Relaxed structures from a DFT study of interstitial H in amorphous In-Ga-Zn oxide (In:Ga:Zn = 4:2:3)

They can include metastable forms and reference structures, such as a clean host or a free molecule. Learned potentials proposed many of the starting structures, and made any amorphous part.

A periodic cell (Ga16HIn32O96Zn24, charge +1), relaxed in r2SCAN:
169
Lattice="12.9624 0 0 0 12.9624 0 0 0 12.9624" pbc="T T T"
In 12.516 2.609 0.03
Ga 0.843 8.84 0.143
O 2.336 9.935 0.315
In 1.332 5.477 0.517
O 9.537 12.354 0.642
Zn 2.638 1.47 0.744
Zn 4.682 4.6 0.715
Zn 5.233 11.722 0.667
Zn 1.571 11.709 0.76
O 12.66 11.948 0.812
Ga 9.525 1.181 0.997
O 9.639 5.066 0.985
O 7.634 7.608 1.181
O 3.191 12.529 1.231
In 6.179 1.867 1.282
In 9.719 7.263 1.338
O 4.053 7.529 1.26
O 12.433 9.02 1.319
In 7.562 9.665 1.395
In 11.013 10.747 1.403
O 11.146 1.822 1.478
O 6.335 3.879 1.497
O 12.845 4.228 1.461
Zn 5.886 6.919 1.495
O 0.918 1.804 1.564
Zn 3.568 9.375 1.749
O 5.391 10.082 1.825
O 4.036 2.143 1.919
O 1.2 6.794 2.089
O 9.61 9.368 2.139
O 5.795 12.946 2.111
Zn 10.971 4.601 2.19
O 8.202 1.396 2.293
O 3.588 4.827 2.332
In 12.534 0.347 2.487
O 10.982 6.647 2.864
In 3.077 6.745 3.018
Zn 7.523 12.666 3.036
In 3.848 0.098 3.093
Ga 0.276 3.225 3.08
In 12.685 7.845 3.071
O 11.077 11.972 3.169
Ga 6.417 4.343 3.278
O 6.146 6.155 3.293
O 7.623 10.775 3.256
Ga 3.493 3.249 3.412
O 2.779 8.904 3.477
O 11.645 3.951 3.855
O 1.768 3.807 4.023
In 5.7 10.307 3.979
O 12.918 1.668 4.102
Zn 8.62 2.031 4.147
O 7.976 3.885 4.088
Zn 9.156 9.781 4.099
O 0.961 12.041 4.066
O 5.176 3.377 4.289
Zn 1.678 10.242 4.332
O 12.617 9.437 4.405
O 4.031 11.424 4.378
O 3.338 1.476 4.519
Zn 11.182 5.686 4.62
Ga 6.749 7.212 4.649
O 8.37 8.085 4.716
O 7.289 0.617 4.805
O 5.404 8.436 4.773
O 2.922 6.417 5.044
O 12.883 6.643 5.043
In 11.89 11.462 5.046
In 1.36 0.706 5.477
In 5.557 1.718 5.521
Zn 11.575 2.16 5.537
In 1.317 5.162 5.554
O 9.801 10.928 5.588
O 9.638 2.191 5.771
In 3.604 8.206 5.874
O 6.635 11.061 5.899
Zn 8.331 12.206 5.92
O 9.897 5.568 5.979
In 8.161 4.306 6.083
H 6.051 11.825 6.081
O 6.99 6.197 6.224
O 1.877 9.382 6.241
O 12.225 0.272 6.253
In 12.94 8.39 6.295
Zn 3.798 11.404 6.328
O 12.543 3.62 6.619
In 8.985 7.376 6.626
O 4.863 0.173 6.751
O 6.748 2.819 6.94
O 2.182 12.242 6.913
O 2.043 1.996 7.017
O 12.36 10.428 6.983
O 10.945 7.967 7.103
O 4.439 9.805 7.215
Zn 10.98 4.468 7.356
O 1.778 4.872 7.539
O 4.334 6.95 7.515
O 8.416 9.25 7.648
Zn 6.478 9.904 7.564
In 10.383 10.016 7.628
O 7.941 0.055 7.74
In 8.936 1.89 7.847
Zn 3.277 0.816 7.896
Ga 0.971 3.209 7.86
O 9.13 3.959 7.906
Ga 6.29 6.553 7.991
In 1.167 10.847 8.032
Zn 11.647 12.944 8.114
Zn 6.01 0.037 8.307
O 0.323 7.756 8.322
O 10.789 1.633 8.642
In 3.51 5.339 8.603
O 8.218 6.605 8.557
Ga 6.209 3.153 8.735
O 5.677 4.918 8.722
O 10.171 11.744 8.669
O 6.191 8.279 8.767
Ga 11.567 7.255 8.878
O 11.085 5.458 9.049
In 4.11 8.612 8.983
O 5.207 1.633 9.122
O 6.438 11.297 9.114
Ga 8.419 11.906 9.26
O 0.06 12.173 9.385
O 0.474 2.583 9.501
Zn 9.031 5.071 9.481
O 2.244 9.726 9.482
O 10.528 8.67 9.637
O 3.086 12.929 9.645
O 7.722 2.588 9.69
O 3.205 3.635 9.66
In 8.353 8.426 9.695
O 3.114 6.937 10.021
Zn 11.535 2.269 10.198
In 1.183 7.909 10.234
In 1.273 0.807 10.334
O 8.443 10.461 10.479
Zn 12.082 5.117 10.829
O 12.3 7.021 10.759
O 8.477 0.026 10.854
In 4.455 0.914 10.96
O 4.388 9.157 11.111
In 6.285 10.23 11.06
Ga 2.414 3.717 11.241
In 3.004 10.81 11.201
Ga 7.715 1.656 11.253
O 8.44 5.147 11.287
O 7.141 8.302 11.35
Ga 11.189 8.734 11.428
O 12.389 1.03 11.537
O 0.023 9.481 11.481
In 12.395 11.743 11.498
O 11.046 3.633 11.607
O 4.788 11.854 11.731
O 2.712 1.913 11.809
O 0.69 4.215 11.803
O 1.521 12.118 11.75
Ga 8.943 11.523 12.023
Zn 7.417 6.588 12.075
In 3.898 7.128 12.064
O 10.688 10.62 12.064
O 6.074 1.568 12.152
O 1.683 7.358 12.336
Ga 9.405 4.115 12.423
O 10.023 7.772 12.373
O 3.147 4.904 12.499
O 8.765 2.338 12.642
O 5.62 6.058 12.64
O 7.254 11.007 12.834

A periodic cell (Ga16HIn32O96Zn24, charge +1), relaxed in HSE06:
169
Lattice="12.9624 0 0 0 12.9624 0 0 0 12.9624" pbc="T T T"
In 12.496 2.601 0.015
Ga 0.844 8.883 0.123
O 2.353 9.944 0.292
In 1.214 5.521 0.466
O 9.527 12.346 0.634
Zn 1.583 11.719 0.739
Zn 5.22 11.736 0.664
Zn 2.625 1.483 0.763
Zn 4.652 4.571 0.782
O 12.667 11.948 0.803
Ga 9.511 1.174 0.983
O 9.62 5.084 0.962
O 7.618 7.64 1.175
O 3.192 12.542 1.237
In 6.178 1.88 1.279
In 9.686 7.271 1.332
O 4.054 7.507 1.274
O 12.48 9.043 1.339
O 11.137 1.798 1.448
O 12.808 4.219 1.422
In 7.553 9.68 1.395
In 11.021 10.744 1.39
O 0.887 1.809 1.545
O 6.337 3.868 1.539
Zn 5.899 6.884 1.514
Zn 3.575 9.358 1.742
O 5.386 10.095 1.826
O 4.035 2.185 1.891
O 5.789 0.009 2.111
O 1.189 6.711 2.127
O 9.604 9.384 2.116
Zn 10.965 4.637 2.158
O 8.208 1.39 2.287
In 12.504 0.353 2.466
O 3.83 4.841 2.544
O 10.978 6.671 2.842
In 3.068 6.726 3.026
Zn 7.517 12.666 3.029
In 3.86 0.101 3.09
Ga 0.24 3.228 3.065
In 12.696 7.833 3.062
O 11.087 11.953 3.15
Ga 6.29 4.329 3.326
O 6.226 6.158 3.312
O 7.609 10.77 3.252
O 2.75 8.892 3.441
Ga 3.456 3.191 3.452
O 11.615 3.961 3.819
O 1.732 3.87 3.959
In 5.703 10.29 3.975
O 12.878 1.666 4.076
Zn 8.64 2.054 4.129
O 7.854 3.839 4.147
Zn 9.155 9.777 4.084
O 0.917 11.997 4.079
Zn 1.644 10.199 4.33
O 3.123 1.452 4.394
O 5.14 3.248 4.354
O 12.601 9.398 4.411
O 4.081 11.446 4.375
Zn 11.189 5.691 4.601
Ga 6.758 7.22 4.673
O 8.368 8.101 4.748
O 7.359 0.588 4.815
O 5.397 8.434 4.781
In 11.895 11.445 5.027
O 2.911 6.446 5.055
O 12.887 6.631 5.058
In 1.327 0.677 5.439
Zn 11.571 2.145 5.545
In 1.336 5.169 5.545
In 5.731 1.712 5.587
O 9.822 10.913 5.578
O 9.638 2.222 5.772
In 3.611 8.199 5.902
O 6.64 11.055 5.903
O 9.898 5.592 5.964
Zn 8.354 12.18 5.951
In 8.188 4.325 6.086
H 6.066 11.823 6.067
O 12.211 0.253 6.236
O 6.995 6.204 6.242
O 1.879 9.358 6.234
In 12.944 8.379 6.296
Zn 3.807 11.399 6.312
O 12.533 3.625 6.611
In 8.995 7.385 6.637
O 4.877 0.214 6.736
O 2.185 12.22 6.895
O 2.004 1.964 6.98
O 6.812 2.831 6.998
O 12.374 10.418 6.98
O 10.951 7.973 7.113
O 4.43 9.801 7.229
Zn 10.986 4.497 7.344
O 1.823 4.823 7.51
O 4.317 6.95 7.545
Zn 6.475 9.908 7.571
In 10.395 10.014 7.606
O 8.43 9.255 7.652
O 7.946 0.073 7.75
Zn 3.248 0.8 7.848
In 8.941 1.911 7.849
Ga 0.959 3.188 7.824
O 9.15 3.974 7.902
Ga 6.296 6.553 8
In 1.171 10.847 8.027
Zn 11.643 12.932 8.107
Zn 6.008 0.042 8.319
O 0.334 7.756 8.318
In 3.505 5.343 8.622
O 8.225 6.624 8.555
O 10.157 11.728 8.637
O 10.772 1.609 8.651
O 5.68 4.924 8.723
Ga 6.235 3.17 8.78
O 6.188 8.278 8.756
Ga 11.581 7.27 8.883
O 11.095 5.479 9.04
In 4.119 8.608 8.998
O 6.448 11.298 9.119
O 5.259 1.641 9.163
Ga 8.423 11.911 9.26
O 0.068 12.172 9.381
O 0.489 2.571 9.473
Zn 9.043 5.09 9.473
O 2.253 9.734 9.483
O 3.09 0.022 9.625
O 10.534 8.669 9.643
O 7.753 2.615 9.715
O 3.255 3.696 9.746
In 8.368 8.441 9.679
O 3.109 6.945 10.052
Zn 11.553 2.264 10.183
In 1.189 7.922 10.225
In 1.282 0.812 10.324
O 8.448 10.467 10.478
O 12.328 7.026 10.747
Zn 12.078 5.118 10.801
O 8.473 0.025 10.853
In 4.45 0.927 10.963
O 4.4 9.155 11.11
In 6.295 10.22 11.056
In 3.018 10.801 11.206
Ga 7.713 1.655 11.256
Ga 2.425 3.726 11.299
O 8.438 5.153 11.276
O 7.163 8.296 11.318
Ga 11.197 8.757 11.422
O 12.411 1.032 11.525
O 0.028 9.492 11.469
In 12.41 11.758 11.492
O 11.039 3.634 11.594
O 4.78 11.86 11.718
O 1.533 12.111 11.724
O 2.715 1.915 11.818
O 0.677 4.221 11.778
Zn 7.348 6.562 12.026
O 10.707 10.643 12.049
Ga 8.943 11.524 12.017
In 3.873 7.113 12.099
O 6.077 1.556 12.16
Ga 9.398 4.119 12.411
O 1.667 7.376 12.351
O 10.098 7.778 12.404
O 8.765 2.342 12.637
O 3.082 4.892 12.624
O 5.581 6.034 12.649
O 7.253 10.992 12.821

A periodic cell (Ga16HIn32O96Zn24, charge -1), relaxed in r2SCAN:
169
Lattice="12.9624 0 0 0 12.9624 0 0 0 12.9624" pbc="T T T"
Ga 0.817 8.895 0.03
O 2.328 9.944 0.194
In 1.211 5.476 0.358
Zn 4.743 4.568 0.638
Zn 2.639 1.432 0.727
Zn 1.541 11.704 0.675
Zn 5.154 11.67 0.71
O 12.627 11.924 0.747
O 9.479 12.292 0.67
Ga 9.517 1.131 1.012
O 9.665 5.101 0.952
O 7.631 7.593 1.122
O 12.435 9.002 1.231
O 3.151 12.486 1.24
In 6.194 1.783 1.309
O 12.801 4.146 1.32
In 9.749 7.292 1.336
O 4.023 7.501 1.259
O 11.156 1.743 1.439
O 6.373 3.802 1.431
In 7.514 9.643 1.382
In 10.996 10.732 1.367
O 0.904 1.764 1.486
Zn 5.873 6.894 1.491
Zn 3.471 9.337 1.715
O 4.054 2.082 1.873
O 5.312 10.031 1.851
Zn 11.041 4.686 2.132
O 1.146 6.507 2.101
O 9.583 9.367 2.093
O 5.774 12.867 2.175
O 8.199 1.329 2.309
O 3.831 4.774 2.381
In 12.54 0.305 2.45
O 11.11 6.705 2.771
In 3.042 6.632 2.944
Ga 0.283 3.204 2.979
In 12.902 7.947 3.024
In 3.834 0.041 3.105
O 11.042 11.973 3.125
Zn 7.546 12.597 3.052
Ga 6.41 4.269 3.222
O 6.253 6.091 3.231
O 2.213 8.842 3.152
O 7.607 10.709 3.24
Ga 3.522 3.17 3.382
O 11.719 4.013 3.793
O 1.788 3.817 3.886
O 12.916 1.667 4.035
O 7.985 3.83 4.023
In 5.701 10.255 4.034
O 0.896 11.998 4.021
Zn 9.193 9.742 4.077
Zn 8.645 1.981 4.163
O 5.22 3.223 4.249
Zn 1.936 10.373 4.336
O 3.869 11.26 4.307
O 3.195 1.436 4.429
O 12.157 9.336 4.386
Zn 11.183 5.78 4.517
O 5.195 8.298 4.549
Ga 6.663 7.186 4.617
O 8.267 8.1 4.691
O 7.361 0.527 4.817
O 2.877 6.38 4.971
O 12.901 6.644 4.999
In 11.857 11.409 4.984
In 1.356 0.658 5.429
Zn 11.585 2.164 5.453
In 1.253 5.101 5.462
In 5.74 1.703 5.597
O 9.737 10.923 5.594
O 9.686 2.231 5.748
O 9.893 5.596 5.879
In 3.537 8.102 5.907
O 6.398 10.942 5.898
In 8.193 4.29 6.024
Zn 8.049 11.979 5.962
O 1.792 9.32 6.075
O 12.236 0.261 6.189
O 6.959 6.179 6.187
In 12.848 8.391 6.203
Zn 4.183 11.458 6.326
O 12.555 3.622 6.545
In 8.929 7.369 6.58
O 4.87 0.307 6.832
O 2.329 12.156 6.767
O 6.966 2.764 6.858
O 12.368 10.427 6.924
O 1.978 1.925 7.014
O 10.891 7.947 7.081
O 4.293 9.665 7.133
Zn 10.994 4.5 7.25
O 1.777 4.85 7.442
O 4.321 6.887 7.49
Zn 6.393 9.899 7.536
In 10.364 10.003 7.534
O 8.392 9.264 7.597
In 8.727 1.941 7.801
Ga 0.968 3.204 7.826
Zn 3.238 0.749 7.853
O 9.218 3.97 7.873
In 1.241 10.819 7.881
O 7.951 12.853 7.872
Ga 6.282 6.482 7.973
Zn 11.718 12.953 8.036
O 0.284 7.766 8.257
Zn 5.997 12.853 8.406
In 3.491 5.291 8.546
O 8.213 6.59 8.521
O 5.638 4.871 8.678
O 6.185 8.217 8.71
O 10.457 1.32 8.751
Ga 11.539 7.254 8.835
O 10.505 11.581 8.806
O 11.127 5.447 8.974
In 4.131 8.611 8.972
O 5.766 11.062 9.092
O 5.399 1.549 9.299
Ga 8.879 12.148 9.321
O 0.17 12.19 9.268
O 0.282 2.505 9.368
Zn 9.02 5.042 9.447
O 2.224 9.698 9.414
O 3.02 3.573 9.545
Ga 6.019 3.309 9.643
In 8.301 8.485 9.606
O 10.471 8.63 9.617
O 3.08 12.945 9.634
O 7.803 2.678 9.824
O 3.089 6.893 9.982
Zn 11.379 2.185 10.111
In 1.169 7.883 10.151
In 1.261 0.833 10.266
O 8.301 10.649 10.304
Zn 12.097 5.049 10.699
O 12.298 6.989 10.723
O 8.736 0.106 10.949
In 4.487 0.834 11.006
In 6.209 10.263 10.999
H 5.456 3.623 11.098
O 4.335 9.1 11.107
In 2.97 10.816 11.095
Ga 2.477 3.696 11.23
Ga 7.788 1.644 11.324
O 8.461 5.207 11.269
O 7.181 8.388 11.308
O 12.338 0.985 11.443
Ga 11.155 8.707 11.38
O 12.939 9.485 11.376
In 12.359 11.716 11.35
O 11.017 3.602 11.527
O 0.698 4.165 11.678
O 1.476 12.119 11.683
O 2.74 1.895 11.791
O 4.709 11.803 11.79
In 3.876 7.132 12.043
O 10.636 10.608 11.989
Ga 8.897 11.483 12.023
Zn 7.46 6.676 12.076
O 6.2 1.27 12.24
O 1.651 7.368 12.297
Ga 9.408 4.141 12.399
O 10.005 7.774 12.36
O 3.132 4.896 12.502
O 5.627 6.102 12.609
O 8.789 2.372 12.717
O 7.222 10.961 12.795
In 12.466 2.534 12.906

A periodic cell (Ga16HIn32O96Zn24, charge -1), relaxed in HSE06:
169
Lattice="12.9624 0 0 0 12.9624 0 0 0 12.9624" pbc="T T T"
Ga 0.82 8.888 0.03
O 2.334 9.932 0.191
In 1.203 5.479 0.354
Zn 2.627 1.432 0.735
Zn 4.724 4.562 0.667
Zn 1.545 11.69 0.671
Zn 5.134 11.673 0.711
O 12.631 11.924 0.745
O 9.482 12.294 0.654
O 9.667 5.115 0.938
Ga 9.504 1.131 0.997
O 7.626 7.619 1.12
O 12.462 9.027 1.248
O 3.145 12.487 1.249
In 6.179 1.788 1.303
O 12.812 4.143 1.314
In 9.733 7.302 1.336
O 4.023 7.485 1.268
O 11.147 1.733 1.416
In 7.511 9.659 1.384
In 11 10.734 1.359
O 0.885 1.759 1.481
O 6.35 3.793 1.467
Zn 5.884 6.889 1.501
Zn 3.477 9.321 1.72
O 4.045 2.099 1.861
O 5.314 10.036 1.854
Zn 11.064 4.726 2.104
O 1.143 6.514 2.089
O 9.577 9.383 2.082
O 5.755 12.885 2.172
O 8.192 1.327 2.294
In 12.518 0.315 2.437
O 3.869 4.775 2.444
O 11.103 6.726 2.766
In 3.028 6.625 2.94
Ga 0.261 3.205 2.99
In 12.902 7.947 3.02
Zn 7.521 12.608 3.05
In 3.829 0.032 3.104
O 2.218 8.833 3.149
O 11.063 11.956 3.114
O 6.266 6.094 3.244
O 7.589 10.713 3.235
Ga 6.338 4.266 3.255
Ga 3.494 3.144 3.392
O 11.699 4.022 3.769
O 1.768 3.835 3.879
O 12.886 1.661 4.023
In 5.699 10.253 4.04
O 0.884 11.979 4.029
O 7.91 3.813 4.061
Zn 9.172 9.74 4.069
Zn 8.637 1.995 4.155
O 5.179 3.179 4.283
Zn 1.927 10.353 4.346
O 3.881 11.263 4.303
O 3.097 1.417 4.359
O 12.203 9.326 4.397
Zn 11.195 5.778 4.514
Ga 6.673 7.182 4.631
O 5.217 8.309 4.58
O 8.275 8.092 4.706
O 7.371 0.528 4.816
O 2.883 6.401 4.963
O 12.912 6.634 5.014
In 11.868 11.394 4.971
In 1.332 0.635 5.412
Zn 11.578 2.145 5.472
In 1.284 5.117 5.461
In 5.798 1.711 5.627
O 9.747 10.917 5.577
O 9.678 2.241 5.748
O 9.891 5.603 5.874
In 3.551 8.102 5.916
O 6.401 10.942 5.895
In 8.208 4.29 6.033
Zn 8.052 11.98 5.968
O 1.808 9.299 6.082
O 12.229 0.24 6.179
O 6.965 6.176 6.195
In 12.866 8.385 6.209
Zn 4.175 11.457 6.323
O 12.541 3.616 6.552
In 8.94 7.366 6.585
O 4.867 0.324 6.815
O 2.318 12.14 6.77
O 6.99 2.773 6.884
O 12.382 10.418 6.923
O 1.952 1.901 6.984
O 10.898 7.954 7.082
O 4.29 9.664 7.149
Zn 10.994 4.516 7.255
O 1.806 4.811 7.422
O 4.306 6.886 7.5
Zn 6.387 9.9 7.537
In 10.369 10.003 7.499
O 8.405 9.26 7.59
Zn 3.224 0.746 7.828
In 8.746 1.953 7.819
Ga 0.958 3.183 7.797
O 9.222 3.979 7.876
In 1.236 10.821 7.896
O 7.95 12.872 7.87
Ga 6.284 6.479 7.971
Zn 11.71 12.946 8.035
O 0.291 7.767 8.259
Zn 5.994 12.862 8.4
O 8.215 6.604 8.512
In 3.487 5.297 8.555
O 10.48 1.342 8.746
O 5.634 4.878 8.679
O 6.18 8.212 8.695
O 10.467 11.583 8.749
Ga 11.549 7.266 8.84
O 11.13 5.464 8.976
In 4.136 8.604 8.977
O 5.797 11.069 9.102
O 5.409 1.544 9.319
Ga 8.857 12.132 9.31
O 0.158 12.181 9.284
O 0.32 2.498 9.364
Zn 9.03 5.066 9.442
O 2.23 9.705 9.423
O 3.074 0.014 9.623
Ga 6.017 3.31 9.639
O 3.053 3.606 9.577
In 8.312 8.492 9.585
O 10.473 8.624 9.623
O 7.798 2.675 9.822
O 3.087 6.903 9.989
Zn 11.415 2.184 10.112
In 1.176 7.89 10.148
In 1.265 0.822 10.266
O 8.31 10.64 10.305
Zn 12.1 5.061 10.704
O 12.32 6.997 10.713
O 8.711 0.098 10.933
In 4.479 0.832 11.003
In 6.22 10.251 10.993
H 5.476 3.626 11.105
O 4.345 9.091 11.105
In 2.979 10.793 11.114
Ga 2.477 3.692 11.247
Ga 7.775 1.643 11.319
O 8.469 5.212 11.267
O 7.192 8.377 11.271
Ga 11.163 8.725 11.375
O 12.948 9.483 11.385
In 12.381 11.723 11.373
O 12.369 0.991 11.451
O 11.025 3.606 11.533
O 0.701 4.17 11.685
O 1.493 12.103 11.675
O 2.747 1.893 11.795
O 4.705 11.801 11.781
O 10.654 10.631 11.973
Ga 8.902 11.486 12.012
Zn 7.425 6.665 12.053
In 3.867 7.127 12.053
O 6.19 1.278 12.242
O 1.653 7.365 12.3
Ga 9.41 4.144 12.395
O 10.061 7.789 12.388
O 3.115 4.889 12.532
O 5.608 6.102 12.618
O 8.79 2.373 12.7
O 7.234 10.94 12.78
In 12.464 2.535 12.91

A periodic cell (Ga16HIn32O96Zn24, charge -1), relaxed in r2SCAN:
169
Lattice="12.9624 0 0 0 12.9624 0 0 0 12.9624" pbc="T T T"
Ga 0.798 9.038 0.002
O 2.33 10.04 0.195
In 1.152 5.609 0.271
Zn 4.698 4.548 0.666
Zn 5.127 11.638 0.746
Zn 1.562 11.811 0.662
O 9.475 12.294 0.69
Zn 2.944 1.325 0.783
O 12.633 11.925 0.764
O 9.787 5.115 0.923
Ga 9.58 1.126 1.015
O 12.956 4.03 1.115
O 7.634 7.571 1.124
O 12.426 9.014 1.225
In 9.762 7.298 1.319
O 4.022 7.484 1.266
In 6.253 1.752 1.355
In 7.518 9.621 1.41
In 10.982 10.736 1.367
O 3.197 12.379 1.4
O 11.241 1.669 1.488
O 6.328 3.774 1.49
Zn 5.878 6.87 1.485
O 1.068 1.636 1.565
Zn 3.448 9.334 1.68
O 5.313 9.982 1.881
Zn 11.277 4.745 1.982
O 4.131 2.006 2.142
O 1.115 6.418 2.135
O 9.582 9.359 2.122
O 5.811 12.824 2.195
O 8.248 1.303 2.318
In 12.615 0.223 2.53
O 3.958 4.769 2.494
O 11.157 6.706 2.723
Ga 0.394 3.107 2.902
In 3.029 6.609 2.936
In 12.928 7.956 3.007
O 2.181 8.809 3.12
O 11.049 11.941 3.15
Zn 7.563 12.575 3.078
In 3.905 0.004 3.228
O 6.321 6.105 3.221
Ga 6.271 4.284 3.271
O 7.599 10.692 3.282
Ga 3.563 3.175 3.519
O 11.877 4.034 3.654
O 1.831 3.743 3.914
In 5.687 10.207 4.049
O 0.011 1.64 4.07
Zn 8.595 1.956 4.145
O 7.849 3.759 4.077
Zn 9.191 9.733 4.094
O 0.905 11.947 4.066
Zn 11.184 5.726 4.442
O 12.137 9.303 4.391
Zn 1.952 10.318 4.351
O 3.859 11.196 4.38
O 5.167 3.345 4.492
Ga 6.655 7.177 4.628
O 5.171 8.261 4.587
O 3.362 1.352 4.669
O 8.247 8.1 4.714
O 7.269 0.549 4.854
O 2.838 6.357 4.965
O 12.872 6.61 5.008
In 11.829 11.357 5.008
Zn 11.604 2.094 5.444
In 1.222 5.07 5.437
In 1.368 0.573 5.48
In 5.588 1.637 5.641
O 9.689 10.928 5.617
O 9.68 2.185 5.694
O 9.873 5.578 5.803
In 3.522 8.039 5.946
O 6.334 10.927 5.925
In 8.146 4.291 6.009
Zn 7.975 11.963 5.99
O 1.768 9.261 6.085
O 12.214 0.218 6.173
O 6.941 6.137 6.184
In 12.814 8.348 6.203
Zn 4.197 11.415 6.394
O 12.497 3.639 6.485
In 8.912 7.346 6.579
O 2.326 12.081 6.835
O 12.329 10.385 6.941
O 4.853 0.272 6.997
O 1.875 1.827 7.091
O 6.841 2.696 7.054
O 10.855 7.948 7.067
Zn 10.955 4.552 7.212
O 4.256 9.594 7.174
O 1.812 4.75 7.417
O 4.34 6.786 7.485
O 8.336 9.238 7.593
Zn 6.356 9.849 7.551
In 10.307 10.001 7.555
In 8.864 1.852 7.7
Ga 0.863 3.18 7.763
O 9.166 3.941 7.796
Zn 3.173 0.672 7.925
In 1.224 10.7 7.896
O 7.902 12.865 7.892
Ga 6.267 6.441 7.976
Zn 11.726 12.901 8.026
O 0.254 7.749 8.283
In 3.52 5.21 8.539
O 8.189 6.556 8.509
O 10.609 1.417 8.632
Zn 5.926 12.8 8.591
O 5.699 4.79 8.72
O 6.148 8.16 8.719
Ga 11.467 7.328 8.834
O 10.432 11.621 8.781
Ga 6.289 3.041 8.875
O 11.025 5.511 8.923
In 4.107 8.582 9.031
O 5.721 10.979 9.118
O 0.163 12.131 9.227
Ga 8.791 12.095 9.333
O 0.236 2.607 9.359
Zn 8.954 4.984 9.429
O 5.497 1.51 9.523
O 2.203 9.661 9.47
In 8.231 8.464 9.614
O 10.377 8.723 9.571
O 3.24 3.537 9.682
O 3.066 0.128 9.761
O 7.914 2.709 9.771
O 3.108 6.838 9.984
Zn 11.34 2.249 10.114
In 1.13 0.842 10.156
In 1.133 7.748 10.202
O 8.241 10.625 10.331
Zn 11.951 5.17 10.637
O 12.107 7.16 10.717
O 8.717 0.103 10.928
Ga 2.265 4.048 11.065
O 4.303 9.096 11.145
In 6.169 10.248 11.063
In 2.967 10.895 11.085
O 0.817 5.138 11.179
In 4.394 1.021 11.304
Ga 7.832 1.692 11.295
O 8.529 5.186 11.286
O 7.098 8.333 11.305
In 12.329 11.699 11.344
O 12.151 0.884 11.361
Ga 11.085 8.752 11.358
O 12.891 9.559 11.371
O 11.166 3.616 11.55
O 1.483 2.443 11.736
O 1.444 12.202 11.679
O 4.737 11.806 11.814
O 10.589 10.624 11.998
Ga 8.871 11.501 12.042
H 2.293 1.994 12.12
Zn 7.493 6.652 12.098
In 3.898 7.135 12.052
O 6.324 1.38 12.287
O 1.678 7.522 12.319
Ga 9.526 4.133 12.393
O 9.886 7.87 12.352
O 3.079 4.891 12.554
O 5.627 6.04 12.613
O 8.934 2.361 12.676
O 7.23 10.939 12.832
In 12.561 2.274 12.92
